Relaxed structures from a DFT study of the gas-phase ligand exchange ZnCl2 + SiH3N(CH3)2 → Zn(N(CH3)2)Cl + SiH3Cl

They can include metastable forms and fragments. Learned potentials proposed many of the starting structures.

The reactants' complex (2 C, 2 Cl, 9 H, 1 N, 1 Si and 1 Zn atoms, singlet), relaxed in ωB97X-D3(BJ):
16
pbc="F F F"
Zn -1.504 1.389 0.233
Cl -2.769 0.743 1.847
Cl -1.211 2.937 -1.227
C 0.722 -0.103 1.337
H 1.487 -0.899 1.338
H 1.216 0.862 1.523
H 0.003 -0.293 2.149
N 0.006 -0.059 0.042
C -0.668 -1.352 -0.217
H 0.064 -2.179 -0.25
H -1.198 -1.311 -1.18
H -1.401 -1.552 0.579
Si 1.095 0.393 -1.298
H 2.128 -0.677 -1.376
H 0.302 0.42 -2.542
H 1.728 1.682 -0.958
